Relaxed point defects in ZnBe2Te3 (Cc)

Each is one defect in a periodic cell, named by the atoms that it adds and removes. Nearby atoms may have rearranged, and its site needn't be the most stable one. Unless it was free, the lattice is the bulk crystal's, which may come from another functional.

One Te vacancy (Be16Te23Zn8, charge +2), relaxed in r2SCAN:
47
Lattice="-5.89 6.1677 6.705 -5.89 -6.1677 6.705 8.3248 6.1677 6.7004" pbc="T T T"
Zn -1.422 -1.503 3.506
Te -4.828 1.006 5.83
Te -1.089 3.197 5.85
Te -4.63 -2.926 5.867
Te -1.095 -1.128 5.994
Te -4.642 4.98 5.994
Te 2.453 5.025 5.967
Zn -2.375 1.061 6.692
Be 1.244 3.066 6.706
Be 4.772 5.116 6.692
Be -2.313 5.177 6.71
Te -2.252 -3.191 9.185
Te -5.956 -1.017 9.166
Te -5.765 2.935 9.173
Te 1.294 2.938 9.175
Te -2.398 5.126 9.163
Te 4.648 5.173 9.154
Te -2.278 1.146 9.301
Te 1.286 7.331 9.306
Be 0.036 1.017 10.039
Zn 0.115 5.106 10.035
Zn -3.486 -1.044 10.082
Be -7.048 1.021 10.06
Be -3.475 3.115 10.102
Be 3.588 3.118 10.059
Be 3.579 7.197 10.093
Be -7.336 -2.607 10.229
Be -2.981 7.15 10.234
Te -7.126 1.021 12.519
Te -0.077 1.014 12.524
Te -3.419 3.199 12.546
Te -3.623 7.177 12.513
Te 0.123 9.375 12.53
Te 0.099 5.021 12.649
Zn 2.443 1.037 12.907
Zn -4.657 1.056 13.404
Be -8.202 3.018 13.425
Be -1.115 3.069 13.403
Be -4.645 5.114 13.415
Be 2.387 5.15 13.407
Zn -1.107 7.226 13.398
Be 2.402 9.189 13.409
Te -1.04 2.927 15.881
Te -4.741 5.158 15.875
Te -1.045 7.328 16.014
Zn -2.27 5.119 16.749
Be -5.806 3.141 16.771

One Te vacancy (Be16Te23Zn8, charge -2), relaxed in r2SCAN:
47
Lattice="-5.89 6.1677 6.705 -5.89 -6.1677 6.705 8.3248 6.1677 6.7004" pbc="T T T"
Zn 0.087 1.701 2.492
Te -4.812 1.014 5.735
Te -1.122 3.204 5.713
Te -1.081 -1.164 5.784
Te -4.742 -3.056 5.863
Te 2.43 4.981 5.898
Te -4.763 5.167 6.04
Be -2.435 -3.12 6.59
Zn -2.315 1.011 6.582
Be 1.169 3.027 6.648
Be -2.431 5.094 6.614
Be 4.759 5.198 6.702
Te -2.456 -3.374 9.113
Te -6.025 -0.873 9.097
Te 1.31 2.911 9.133
Te -5.78 2.963 9.111
Te -2.361 5.025 9.103
Te -2.244 1.047 9.23
Te 4.827 5.192 9.156
Te 1.249 7.294 9.249
Be -7.114 -2.861 9.914
Zn -3.557 -1.123 9.974
Be -7.112 1.116 10.008
Be -3.48 2.995 9.979
Zn 0.105 5.059 10.002
Zn -5.825 5.474 9.968
Be -3.732 6.817 10.015
Be 3.631 7.15 9.971
Be -0.048 9.222 10.042
Be 0.042 0.987 10.113
Be 3.65 3.209 10.078
Te -7.184 1.001 12.469
Te -3.44 3.166 12.472
Te -3.648 7.122 12.48
Te 0.096 9.364 12.502
Te 0.038 0.998 12.555
Te 0.096 4.995 12.61
Zn -4.698 1.018 13.323
Be -1.119 2.969 13.348
Be 2.46 5.128 13.32
Zn -1.128 7.203 13.34
Be 2.494 9.245 13.316
Be -4.733 5.083 13.409
Te -1.101 3.004 15.839
Te -4.826 5.08 15.868
Te -1.118 7.324 15.972
Zn -2.33 5.105 16.851

One Te vacancy (Be16Te23Zn8, charge +1, atomic moments summing to 0.3 μB), relaxed in r2SCAN:
47
Lattice="-5.89 6.1677 6.705 -5.89 -6.1677 6.705 8.3248 6.1677 6.7004" pbc="T T T"
Zn -1.286 -1.274 3.357
Te -4.819 1.002 5.823
Te -1.084 3.182 5.816
Te -4.679 -3.02 5.894
Te -1.089 -1.123 5.923
Te -4.685 5.049 5.998
Te 2.45 5.025 5.953
Zn -2.354 1.048 6.698
Be 1.24 3.054 6.695
Be 4.773 5.147 6.687
Be -2.351 5.15 6.668
Zn -5.895 -5.139 7.005
Te -2.261 -3.198 9.144
Te -2.399 5.126 9.134
Te -5.961 -1.006 9.151
Te -5.773 2.941 9.157
Te 1.3 2.937 9.172
Te 4.653 5.161 9.159
Te -2.257 1.143 9.315
Te 1.278 7.325 9.302
Be -7.061 1.029 10.048
Zn 0.099 5.099 10.031
Zn -3.487 -1.052 10.061
Be 0.068 1.014 10.082
Be -3.481 3.116 10.074
Be 3.593 3.097 10.094
Be -3.174 7.156 10.115
Be 3.589 7.191 10.078
Be -7.261 -2.723 10.154
Te -7.138 1.015 12.505
Te -3.419 3.201 12.53
Te -3.625 7.178 12.472
Te 0.128 9.38 12.526
Te 0.009 1.008 12.567
Te 0.105 5.013 12.644
Zn -4.662 1.058 13.392
Be -8.234 3.039 13.371
Be -1.107 3.033 13.39
Be -4.659 5.125 13.397
Be 2.422 5.123 13.384
Zn -1.106 7.227 13.37
Be 2.44 9.209 13.388
Te -1.045 2.937 15.877
Te -4.744 5.155 15.867
Te -1.056 7.326 15.992
Be -5.822 3.138 16.764
Zn -2.272 5.134 16.776

One Te vacancy (Be16Te23Zn8, charge -3, atomic moments summing to 0.5 μB), relaxed in r2SCAN:
47
Lattice="-5.89 6.1677 6.705 -5.89 -6.1677 6.705 8.3248 6.1677 6.7004" pbc="T T T"
Zn 0.113 1.494 2.713
Zn -0.595 -0.746 2.989
Te -4.807 0.99 5.735
Te -1.125 3.211 5.749
Te -1.104 -1.178 5.796
Te -4.716 -3.081 5.876
Te 2.427 4.982 5.898
Te -4.762 5.139 6.034
Be -2.391 -3.095 6.619
Zn -2.308 1.002 6.59
Be -5.824 3.046 6.636
Be -2.432 5.098 6.644
Be 1.169 3.022 6.661
Be 4.763 5.185 6.682
Te -2.264 -3.255 9.123
Te -5.998 -0.961 9.11
Te -5.808 2.902 9.115
Te 1.302 2.932 9.149
Te -2.426 5.113 9.124
Te 4.78 5.137 9.141
Te -2.264 1.102 9.241
Te 1.281 7.292 9.253
Be -7.039 -2.983 9.936
Zn -3.525 -1.109 9.97
Be -7.07 1.042 9.987
Be -3.521 3.062 9.987
Zn 0.048 5.072 9.991
Be -3.595 7.115 9.957
Be 3.652 7.143 9.971
Be 0.025 1.006 10.109
Be 3.65 3.172 10.105
Te -3.643 7.155 12.447
Te -7.172 0.993 12.469
Te -3.444 3.191 12.479
Te 0.119 9.365 12.49
Te 0.041 0.993 12.551
Te 0.097 4.991 12.612
Zn -4.689 1.03 13.328
Be 2.473 5.094 13.332
Zn -1.142 7.207 13.338
Be -1.118 2.963 13.359
Be -4.741 5.117 13.369
Te -1.064 2.981 15.845
Te -4.766 5.147 15.845
Te -1.09 7.308 15.971
Be -5.85 3.115 16.716
Zn -2.29 5.085 16.847

One Zn vacancy (Be16Te24Zn7, charge -2), loosely relaxed in r2SCAN:
47
Lattice="-5.89 6.1677 6.705 -5.89 -6.1677 6.705 8.3248 6.1677 6.7004" pbc="T T T"
Te 0.076 1.177 2.47
Zn -1.104 -0.956 3.304
Be -1.125 3.057 3.354
Te -4.814 1.002 5.822
Te -1.098 3.198 5.837
Te -4.683 -3.06 5.866
Te -1.106 -1.161 5.943
Te 2.44 5 5.967
Te -4.719 5.122 6.024
Be -2.399 -3.119 6.672
Be -5.841 -1.094 6.671
Zn -2.334 1.04 6.691
Be 1.205 3.028 6.732
Be -5.826 3.085 6.68
Be -2.412 5.111 6.683
Be 4.785 5.202 6.684
Te -2.26 -3.215 9.181
Te -5.973 -1.024 9.165
Te 1.304 2.939 9.204
Te -5.819 2.962 9.185
Te -2.428 5.157 9.177
Te 4.699 5.153 9.167
Te -2.277 1.148 9.315
Te 1.273 7.308 9.318
Zn -3.503 -1.062 10.047
Be -7.06 1.02 10.056
Be 0.029 1.017 10.147
Be -3.514 3.126 10.064
Be 3.636 3.144 10.14
Zn 0.05 5.087 10.054
Be -3.586 7.202 10.055
Be 3.613 7.18 10.062
Te -7.149 1.001 12.526
Te -3.433 3.2 12.545
Te -3.588 7.176 12.535
Te 0.133 9.38 12.537
Te 0.046 1.002 12.567
Te 0.113 4.995 12.669
Zn -4.678 1.042 13.399
Be -1.096 2.962 13.396
Be -4.686 5.137 13.426
Zn -1.092 7.218 13.404
Te -1.038 2.945 15.894
Te -4.745 5.16 15.892
Te -1.063 7.307 16.024
Be -5.842 3.136 16.771
Zn -2.254 5.079 16.859

One Be vacancy (Be15Te24Zn8, charge -2), loosely relaxed in r2SCAN:
47
Lattice="-5.89 6.1677 6.705 -5.89 -6.1677 6.705 8.3248 6.1677 6.7004" pbc="T T T"
Te 0.045 1.239 2.649
Zn -1.083 -0.979 3.285
Te -4.636 -2.957 5.848
Te -4.785 1.027 5.789
Te -1.126 -1.133 5.94
Te -1.051 3.246 5.854
Te -4.645 5.012 5.941
Te 2.449 5.01 5.952
Zn -2.283 1.142 6.683
Be -5.867 3.038 6.697
Be -2.309 5.09 6.74
Be 4.763 5.144 6.714
Zn -5.843 -5.137 6.795
Be -5.863 -0.981 6.753
Be 1.171 3.059 6.764
Te -2.273 -3.206 9.192
Te -6.004 -1.036 9.158
Te -5.822 2.962 9.169
Te 1.321 2.953 9.231
Te -2.436 5.154 9.2
Te 4.696 5.158 9.175
Te -2.273 1.148 9.326
Te 1.232 7.297 9.313
Zn -3.578 -1.036 10.004
Be -7.02 0.987 10.016
Be -3.565 7.174 10.044
Be 3.576 7.238 10.005
Be 0.041 1.025 10.084
Be -3.522 3.121 10.05
Be 3.638 3.125 10.085
Zn 0.032 5.087 10.069
Te -7.151 1.003 12.516
Te -0.018 1.009 12.543
Te -3.455 3.208 12.52
Te -3.606 7.192 12.543
Te 0.124 9.368 12.533
Te 0.11 5.006 12.678
Zn -4.676 1.043 13.397
Be -8.213 3.044 13.416
Be -1.163 3.024 13.449
Be -4.705 5.146 13.407
Zn -1.124 7.207 13.409
Te -1.051 2.919 15.847
Te -4.77 5.159 15.878
Te -1.059 7.295 16.028
Zn -2.254 5.019 16.705
Be -5.861 3.129 16.759

One interstitial Te atom (Be16Te25Zn8, charge -2), relaxed in r2SCAN:
49
Lattice="-5.89 6.1677 6.705 -5.89 -6.1677 6.705 8.3248 6.1677 6.7004" pbc="T T T"
Te -0.017 1.205 2.415
Zn -1.098 -0.999 3.332
Be 2.085 1.329 3.624
Te -1.335 3.014 5.08
Te -4.827 0.995 5.77
Te -4.462 -2.951 5.949
Te -4.557 4.959 5.917
Te -1.074 -1.136 5.971
Te 2.558 5.062 5.999
Te 2.172 1.216 6.055
Be -2.089 4.938 6.283
Zn -5.753 -5.16 6.55
Zn -2.315 1.137 6.591
Be -5.853 3.034 6.683
Be 4.846 5.174 6.735
Be 1.519 3.211 7.286
Te -0.57 4.08 7.872
Te -5.894 -1.033 9.069
Te -5.829 2.962 9.141
Te 4.751 5.154 9.206
Te -2.241 -3.166 9.283
Te -2.238 1.297 9.271
Te 1.243 7.338 9.366
Be -7.274 -3.073 9.501
Te -2.916 5.496 9.583
Te 1.765 2.853 9.666
Zn -3.401 -0.934 10.047
Be -6.944 0.978 9.999
Be 3.567 7.175 10.018
Be 0.145 1.079 10.081
Be -3.598 3.258 10.107
Zn -0.287 5.288 10.068
Be 3.998 3.029 10.246
Te -7.074 1.009 12.446
Te 0.019 1.013 12.52
Te -3.516 3.215 12.531
Te 0.079 5.015 12.631
Te 0.157 9.38 12.568
Be -1.213 3.03 13.25
Be 2.449 5.144 13.335
Zn -1.164 7.224 13.383
Zn -4.652 1.029 13.463
Be -8.1 3.014 13.52
Be -4.674 5.205 13.454
Te -1.25 2.949 15.645
Te -4.786 5.172 15.903
Te -0.906 7.228 16.005
Zn -2.295 5.106 16.725
Be -5.822 3.156 16.818

One interstitial Te atom (Be16Te25Zn8, charge -1, atomic moments summing to 0.6 μB), loosely relaxed in r2SCAN:
49
Lattice="-5.89 6.1677 6.705 -5.89 -6.1677 6.705 8.3248 6.1677 6.7004" pbc="T T T"
Te 0.031 1.22 2.561
Zn -1.082 -1.012 3.352
Te -1.827 3.1 5.201
Te -4.913 0.982 5.791
Te 2.276 1.116 5.943
Te -4.49 -2.917 5.962
Te -1.07 -1.12 5.973
Te -4.747 5.091 5.975
Te 2.623 5.09 5.979
Zn -2.418 1.016 6.655
Be -2.365 5.181 6.736
Be 4.891 5.202 6.731
Be 1.72 3.133 7.128
Te -0.434 3.856 7.56
Te -5.906 -1.005 9.135
Te -5.822 2.961 9.164
Te 4.774 5.181 9.209
Te -2.216 -3.155 9.258
Te -2.236 1.258 9.286
Te -2.709 5.399 9.345
Te 1.261 7.303 9.321
Be -7.186 -3.022 9.641
Te 1.74 2.861 9.576
Zn -0.034 5.073 9.938
Be 3.58 7.193 10.025
Zn -3.411 -0.962 10.056
Be -6.981 0.995 10.059
Be 0.138 1.052 10.072
Be -3.56 3.228 10.05
Be -3.641 7.402 10.207
Be 3.978 3.09 10.258
Te -7.138 1.021 12.516
Te -0.013 1.066 12.514
Te -3.521 3.231 12.489
Te 0.147 9.39 12.549
Te 0.084 5.008 12.592
Be -1.231 3.063 13.249
Zn -4.666 1.036 13.415
Zn 2.457 1.133 13.365
Be 2.4 5.137 13.377
Be -4.669 5.194 13.443
Zn -1.087 7.218 13.379
Be 2.427 9.224 13.401
Be -8.112 3.054 13.509
Te -1.199 2.969 15.657
Te -4.751 5.161 15.891
Te -0.93 7.258 16.018
Be -5.802 3.132 16.796
Zn -2.271 5.116 16.764

Te in place of one Be atom (Be15Te25Zn8, charge +1, atomic moments summing to 0.6 μB), loosely relaxed in r2SCAN:
48
Lattice="-5.89 6.1677 6.705 -5.89 -6.1677 6.705 8.3248 6.1677 6.7004" pbc="T T T"
Te 0.145 1.056 2.545
Zn -1.184 -1.012 3.357
Te -4.784 1.036 5.744
Te -4.589 -2.976 5.842
Te -4.606 4.975 5.905
Te -1.099 -1.17 5.955
Te 2.474 4.999 5.999
Te -0.99 3.172 6.35
Be 4.797 5.123 6.707
Zn -2.364 0.952 6.751
Be -2.335 5.175 6.812
Be 1.382 3.006 6.854
Te -5.71 -0.701 9.027
Te -5.842 3.037 9.142
Te -2.241 -3.243 9.186
Te 4.697 5.129 9.163
Te -2.451 5.173 9.244
Te 1.386 2.927 9.284
Te 1.181 7.247 9.301
Te -2.279 1.174 9.358
Be -3.565 3.142 10.025
Be 3.485 7.077 10.002
Zn -3.327 -1.089 10.124
Be 0.054 1.026 10.067
Be -7.049 1.12 10.051
Be 3.687 3.097 10.099
Zn 0.036 5.036 10.058
Be -3.494 7.204 10.117
Te -7.421 -2.562 10.264
Te -7.128 0.983 12.513
Te -0.006 0.977 12.508
Te -3.489 3.199 12.46
Te 0.141 9.367 12.518
Te -3.564 7.168 12.561
Te 0.129 4.986 12.674
Be -1.171 2.998 13.22
Zn 2.49 1.026 13.34
Be 2.477 5.142 13.288
Zn -4.66 1.043 13.391
Be -8.19 3.015 13.425
Be -4.677 5.14 13.412
Zn -1.075 7.211 13.379
Be 2.437 9.214 13.375
Te -1.525 2.888 15.608
Te -4.838 5.159 15.861
Te -1.028 7.281 15.995
Zn -2.372 5.144 16.7
Be -5.845 3.105 16.766

Zn in place of one Te atom (Be16Te23Zn9, charge -2), loosely relaxed in r2SCAN:
48
Lattice="-5.89 6.1677 6.705 -5.89 -6.1677 6.705 8.3248 6.1677 6.7004" pbc="T T T"
Zn -0.979 -0.699 2.819
Zn -0.05 1.515 3.079
Te 2.192 1.033 5.627
Te -1.126 -1.123 5.748
Te -4.833 0.94 5.824
Te -1.146 3.24 5.92
Te -4.718 -3.129 5.983
Te -4.679 4.974 5.977
Te 2.398 5 5.951
Be -2.352 -3.036 6.642
Be -5.904 -1.114 6.742
Zn -2.325 0.999 6.68
Be -5.876 2.968 6.728
Be 1.175 3.021 6.701
Be 4.721 5.177 6.723
Be -2.366 5.125 6.751
Zn -4.938 6.745 7.901
Te -2.172 -3.126 9.132
Te -6.021 -0.99 9.208
Te 1.293 2.9 9.199
Te -5.846 2.955 9.177
Te -2.369 5.147 9.204
Te 4.636 5.111 9.195
Te -2.297 1.141 9.318
Te 1.262 7.321 9.302
Be -3.52 7.282 9.73
Zn -3.538 -1.069 10.037
Be -7.076 1.048 10.023
Be -3.543 3.119 10.045
Zn 0.107 5.075 10.05
Be 3.59 7.153 10.055
Be -7.133 -2.927 10.191
Be -0.001 1.01 10.164
Be 3.58 3.099 10.161
Te -7.195 1.022 12.51
Te -3.459 3.205 12.529
Te 0.107 9.378 12.532
Te 0.031 0.981 12.618
Te 0.073 4.981 12.67
Be -4.76 5.159 13.327
Zn -1.191 7.216 13.299
Zn -4.714 1.051 13.374
Be -1.132 2.956 13.424
Te -4.776 5.199 15.833
Te -1.084 2.965 15.928
Te -1.096 7.334 15.963
Zn -2.309 5.139 16.727
Be -5.811 3.172 16.758

Zn in place of one Te atom (Be16Te23Zn9, charge -4), relaxed in r2SCAN:
48
Lattice="-5.89 6.1677 6.705 -5.89 -6.1677 6.705 8.3248 6.1677 6.7004" pbc="T T T"
Zn -0.835 -0.417 2.919
Zn 0.344 1.59 3.023
Be -1.216 3.018 3.309
Te -4.64 -3.025 5.84
Te -4.823 0.982 5.802
Te -1.1 -1.2 5.872
Te -1.146 3.234 5.859
Te 2.407 4.966 5.927
Te -4.689 5.053 5.991
Zn -2.293 0.988 6.621
Be -2.332 -3.083 6.73
Be -5.856 -1.097 6.708
Be -5.837 3.039 6.736
Be 1.166 2.998 6.705
Be 4.723 5.151 6.693
Be -2.386 5.115 6.76
Zn -6.035 -5.136 7.509
Te 4.692 5.131 9.134
Te -2.193 -3.24 9.219
Te -6.037 -1.038 9.176
Te 1.301 2.904 9.189
Te -5.868 3.023 9.197
Te -2.446 5.152 9.22
Te -2.344 1.117 9.275
Te 1.253 7.281 9.322
Zn -3.559 -1.14 9.993
Be -6.996 1.055 10.036
Be -3.573 3.11 10.022
Zn 0.022 5.036 10.033
Be 3.596 7.125 10.024
Be -0.034 0.999 10.067
Be 3.649 3.171 10.1
Be -3.511 7.182 10.076
Te -7.152 1.003 12.537
Te -0.058 0.979 12.493
Te -3.458 3.191 12.525
Te 0.128 9.354 12.549
Te -3.563 7.158 12.557
Te 0.109 4.976 12.668
Zn -4.682 1.02 13.395
Be -1.14 2.969 13.389
Be -4.733 5.138 13.414
Zn -1.123 7.194 13.472
Te -1.087 2.924 15.858
Te -4.732 5.168 15.888
Te -1.025 7.31 16.073
Be -5.816 3.144 16.767
Zn -2.24 5.072 16.812

Zn in place of one Te atom (Be16Te23Zn9, charge -3, atomic moments summing to 0.5 μB), relaxed in r2SCAN:
48
Lattice="-5.89 6.1677 6.705 -5.89 -6.1677 6.705 8.3248 6.1677 6.7004" pbc="T T T"
Zn -0.665 -0.601 2.819
Zn 0.333 1.561 2.954
Te -1.099 -1.173 5.815
Te -4.808 0.983 5.791
Te -1.131 3.228 5.809
Te -4.693 -3.052 5.907
Te 2.402 4.974 5.945
Te -4.723 5.084 6.021
Zn -2.289 1.001 6.606
Be -2.347 -3.078 6.71
Be -5.862 -1.069 6.708
Be -5.834 3.028 6.711
Be 1.167 3.005 6.71
Be -2.395 5.114 6.742
Be 4.708 5.13 6.736
Zn -6.285 -5.165 7.473
Te -2.219 -3.245 9.208
Te -6 -0.977 9.172
Te 1.304 2.929 9.199
Te -5.818 2.95 9.175
Te -2.424 5.139 9.214
Te 4.729 5.13 9.183
Te -2.3 1.112 9.257
Te 1.271 7.288 9.323
Be -7.055 -3.052 9.935
Zn -3.519 -1.118 10.009
Be -3.527 3.09 10.026
Be 3.619 7.137 10.026
Be 0.003 1.005 10.056
Be -7.026 1.054 10.071
Be 3.637 3.157 10.137
Zn 0.038 5.062 10.051
Be -3.523 7.146 10.134
Te -7.155 1.004 12.549
Te -0.116 0.984 12.499
Te -3.464 3.2 12.525
Te -3.556 7.157 12.589
Te 0.126 9.361 12.559
Te 0.104 4.988 12.68
Zn -4.68 1.031 13.404
Be -1.164 3.003 13.407
Be -4.742 5.137 13.411
Zn -1.109 7.204 13.479
Te -1.076 2.956 15.875
Te -4.751 5.15 15.889
Te -1.039 7.309 16.081
Be -5.833 3.131 16.777
Zn -2.271 5.083 16.833

Be in place of one Te atom (Be17Te23Zn8, charge +2), relaxed in r2SCAN:
48
Lattice="-5.89 6.1677 6.705 -5.89 -6.1677 6.705 8.3248 6.1677 6.7004" pbc="T T T"
Te 0.063 1.058 2.599
Zn -1.321 -1.018 3.381
Be -1.401 2.624 3.587
Te -4.799 1.003 5.85
Te 2.352 4.988 5.753
Te -4.633 -2.978 5.893
Te -1.073 3.215 5.855
Te -1.106 -1.218 5.958
Te -4.674 5.005 6.013
Be 4.677 5.103 6.579
Zn -2.25 1.033 6.69
Be 1.256 3.028 6.702
Be -2.362 5.117 6.761
Be -5.716 -1.051 6.907
Be -4.728 0.573 8.389
Te 4.596 5.083 9.096
Te -2.342 -3.201 9.196
Te -5.768 2.832 9.184
Te 1.26 2.93 9.19
Te -2.381 5.137 9.228
Te -2.326 1.111 9.313
Te 1.232 7.284 9.321
Zn -3.982 -1.166 9.707
Be 3.553 7.124 9.928
Be 0.104 0.959 10.061
Be -3.429 3.14 10.128
Be 3.543 3.098 10.103
Be -3.493 7.157 10.094
Zn 0.106 5.072 10.182
Be -7.293 1.344 10.278
Te -0.071 0.977 12.502
Te -3.582 7.149 12.54
Te 0.091 9.344 12.524
Te -7.121 0.972 12.598
Te -3.391 3.199 12.579
Te 0.248 4.999 12.85
Zn -4.597 1.008 13.398
Zn 2.388 1.046 13.37
Be -1.073 3.02 13.42
Be -4.657 5.121 13.416
Zn -1.106 7.181 13.396
Be 2.378 9.223 13.376
Be -8.237 2.988 13.462
Te -1.07 2.921 15.917
Te -4.762 5.1 15.877
Te -1.113 7.278 16.037
Be -5.893 3.114 16.768
Zn -2.31 5.072 16.816

Be in place of one Te atom (Be17Te23Zn8, charge +4), relaxed in r2SCAN:
48
Lattice="-5.89 6.1677 6.705 -5.89 -6.1677 6.705 8.3248 6.1677 6.7004" pbc="T T T"
Zn -1.465 -1.549 3.444
Be 2.679 3.059 4.699
Te -4.749 -2.962 5.812
Te -4.89 0.974 5.785
Te -1.146 3.158 5.799
Te -4.698 4.94 5.941
Te -1.196 -1.153 5.953
Te 2.38 5.056 5.976
Be -2.462 -3.152 6.522
Zn -2.458 1.047 6.652
Be 1.115 3.06 6.73
Be -2.393 5.123 6.666
Be 4.779 5.109 6.685
Te -6.045 -1.04 9.118
Te -5.815 2.891 9.134
Te 1.248 2.892 9.146
Te -2.441 5.061 9.11
Te 4.599 5.144 9.121
Te -2.28 -3.219 9.184
Te -2.314 1.138 9.256
Te 1.23 7.274 9.284
Zn -3.625 -0.916 10.004
Be -7.12 1.011 10.013
Be -0.013 0.976 10.014
Be 3.539 3.095 10.008
Zn 0.053 5.052 10
Be -3.554 3.082 10.051
Be 3.541 7.167 10.053
Be 0.113 9.275 10.083
Be -7.387 -2.667 10.176
Be -3.014 7.044 10.178
Te -7.247 0.99 12.485
Te -0.127 0.988 12.483
Te -3.451 3.181 12.491
Te -3.647 7.111 12.492
Te 0.095 9.359 12.519
Te 0.044 4.975 12.605
Zn 2.385 0.975 12.9
Zn -4.863 1.226 13.424
Be -1.15 3.029 13.39
Be -4.822 4.912 13.447
Be 2.328 5.134 13.355
Zn -1.05 7.187 13.405
Be 2.387 9.156 13.386
Te -1.09 2.882 15.842
Te -4.789 5.124 15.853
Te -1.114 7.296 15.989
Zn -2.297 5.067 16.703

Be in place of one Te atom (Be17Te23Zn8, charge -2), loosely relaxed in r2SCAN:
48
Lattice="-5.89 6.1677 6.705 -5.89 -6.1677 6.705 8.3248 6.1677 6.7004" pbc="T T T"
Zn 0.742 0.723 1.269
Zn -0.979 -0.549 2.99
Be 0.202 1.344 3.261
Be -1.062 2.993 3.381
Te 2.099 1.046 5.56
Te -1.158 -1.121 5.793
Te -4.841 0.982 5.82
Te -1.162 3.239 5.861
Te 2.397 5.01 5.938
Te -4.734 -3.114 5.966
Te -4.728 5.06 6.025
Be -2.372 -3.052 6.635
Be -5.898 -1.084 6.729
Zn -2.34 1.033 6.695
Be -5.89 3.014 6.742
Be 1.137 3.05 6.682
Be -2.385 5.127 6.709
Be 4.72 5.189 6.718
Te -2.174 -3.125 9.117
Te -6.021 -1.029 9.185
Te 1.301 2.92 9.179
Te -5.869 3 9.191
Te 4.679 5.14 9.197
Te -2.363 5.158 9.162
Te -2.293 1.157 9.325
Te 1.271 7.332 9.288
Be -3.517 7.278 9.676
Zn -3.545 -1.06 10.021
Be -7.068 1.036 9.991
Be -3.554 3.144 10.026
Zn 0.103 5.092 10.036
Be 3.601 7.178 10.045
Be 3.601 3.105 10.136
Be 0.014 1.025 10.155
Te -7.197 1.025 12.486
Te -3.47 3.22 12.516
Te 0.087 9.389 12.513
Te 0.028 0.998 12.617
Te 0.062 4.996 12.66
Be -4.776 5.158 13.326
Zn -1.222 7.222 13.259
Zn -4.719 1.061 13.36
Be -1.146 2.972 13.425
Te -4.749 5.206 15.832
Te -1.022 2.95 15.924
Te -1.104 7.323 15.933
Be -5.807 3.178 16.736
Zn -2.271 5.119 16.764

Be in place of one Te atom (Be17Te23Zn8, charge -4), loosely relaxed in r2SCAN:
48
Lattice="-5.89 6.1677 6.705 -5.89 -6.1677 6.705 8.3248 6.1677 6.7004" pbc="T T T"
Te 0.004 1.782 2.727
Te -4.749 0.989 5.698
Te -1.087 -1.174 5.795
Te -4.643 -2.931 5.866
Te -1.077 3.329 5.913
Te 2.476 4.989 5.945
Te -4.741 4.983 6.046
Zn -2.243 1.046 6.652
Be -5.874 2.893 6.756
Be 1.193 3.103 6.811
Be 4.751 5.114 6.776
Zn -5.864 -5.07 6.928
Be -5.818 -0.978 6.89
Be -2.416 5.113 6.862
Be -5.737 -0.231 8.858
Te -2.246 -3.166 9.219
Te -5.812 2.323 9.17
Te 4.769 5.121 9.195
Te -2.214 1.057 9.325
Te 1.285 2.992 9.272
Te -2.648 5.127 9.287
Te 1.192 7.242 9.339
Zn -6.472 5.158 9.436
Zn -3.988 -1.125 9.87
Be -6.26 -1.806 9.951
Be 3.589 7.158 9.959
Be 0.057 1.014 10.096
Be -3.58 2.933 10.052
Be 3.638 3.16 10.11
Zn -0.128 5.081 10.115
Be -3.631 7.325 10.066
Be 0.02 9.262 10.09
Be -7.197 0.354 10.219
Te -3.503 3.141 12.538
Te -7.233 0.956 12.626
Te -0.018 0.996 12.578
Te -3.633 7.197 12.582
Te 0.113 9.313 12.589
Te 0.115 4.981 12.709
Zn -4.714 0.957 13.423
Be -1.191 3.022 13.441
Be -8.207 3.095 13.434
Be -4.755 5.113 13.403
Zn -1.141 7.147 13.475
Te -1.129 2.931 15.84
Te -4.794 5.12 15.893
Te -1.137 7.239 16.096
Zn -2.338 5.001 16.789

Be in place of one Te atom (Be17Te23Zn8, charge +1, atomic moments summing to 0.5 μB), relaxed in r2SCAN:
48
Lattice="-5.89 6.1677 6.705 -5.89 -6.1677 6.705 8.3248 6.1677 6.7004" pbc="T T T"
Te 0.091 1.017 2.617
Zn -1.284 -1.036 3.406
Be -1.031 2.993 3.415
Te -4.764 1.018 5.828
Te -1.038 3.208 5.85
Te 2.369 4.979 5.763
Te -4.634 -2.966 5.901
Te -1.104 -1.209 5.989
Te -4.65 4.988 6.008
Be 4.65 5.11 6.616
Zn -2.214 1.073 6.73
Be 1.27 3.066 6.733
Be -2.325 5.094 6.764
Be -5.738 -1.019 6.9
Be -4.588 0.517 8.357
Te 4.619 5.099 9.13
Te -2.428 -3.133 9.229
Te -5.745 2.776 9.182
Te 1.243 2.924 9.216
Te -2.351 5.126 9.232
Zn -5.011 -1.69 9.288
Te 1.263 7.336 9.34
Te -2.39 1.015 9.359
Be 3.631 7.188 9.938
Be 0.072 0.947 10.075
Be -3.386 3.11 10.127
Be 3.523 3.121 10.107
Be -3.459 7.151 10.076
Zn 0.135 5.107 10.171
Be -7.322 1.399 10.329
Te -0.056 0.977 12.526
Te 0.095 9.362 12.538
Te -7.11 0.978 12.631
Te -3.376 3.197 12.584
Te -3.581 7.154 12.55
Te 0.24 5.028 12.835
Zn -4.556 0.973 13.415
Zn 2.423 1.029 13.398
Be -1.057 3.038 13.445
Be -4.648 5.119 13.422
Zn -1.112 7.206 13.415
Be 2.387 9.209 13.379
Be -8.234 2.993 13.512
Te -0.93 2.955 15.924
Te -4.755 5.103 15.889
Te -1.125 7.299 16.063
Be -5.941 3.136 16.771
Zn -2.283 5.035 16.802
